Relaxed crystal structures

Ta2Te2Se (C2/m), relaxed in r2SCAN+rVV10:
{"group": "C2/m", "cell": {"a": 14.024, "b": 3.475, "c": 11.995, "beta": 121.65}, "sites": [["Ta", "4i", 0.0824, 0, 0.1449], ["Ta", "4i", 0.2702, 0, 0.6142], ["Te", "4i", 0.0652, 0, 0.3649], ["Te", "4i", 0.3906, 0, 0.0284], ["Se", "4i", 0.299, 0, 0.285]]}

Cu2HgSiTe2Se2 (C2), relaxed in r2SCAN+rVV10:
{"group": "C2", "cell": {"a": 12.661, "b": 5.932, "c": 5.909, "beta": 116.7}, "sites": [["Cu", "4c", 0.2499, 0, 0.2774], ["Hg", "2a", 0, 0.507, 0], ["Si", "2b", 0, 0.0332, 0.5], ["Te", "4c", 0.1391, 0.7859, 0.8607], ["Se", "4c", 0.1297, 0.2366, 0.4011]]}

Al2Te2Se (Imm2), relaxed in r2SCAN+rVV10:
{"group": "Imm2", "cell": {"a": 4.132, "b": 12.202, "c": 5.91}, "sites": [["Al", "4d", 0, 0.1529, 0], ["Te", "4d", 0, 0.3427, 0.2169], ["Se", "2a", 0, 0, 0.2362]]}

Al2Te2Se (Cc), relaxed in r2SCAN+rVV10:
{"group": "Cc", "cell": {"a": 12.382, "b": 7.086, "c": 7.944, "beta": 120.95}, "sites": [["Se", "4a", 0, 0.0861, 0], ["Te", "4a", 0.3199, 0.0826, -0.0151], ["Te", "4a", 0.6602, 0.1049, -0.0104], ["Al", "4a", 0.4582, 0.109, 0.3729], ["Al", "4a", 0.8046, 0.0588, 0.3766]]}
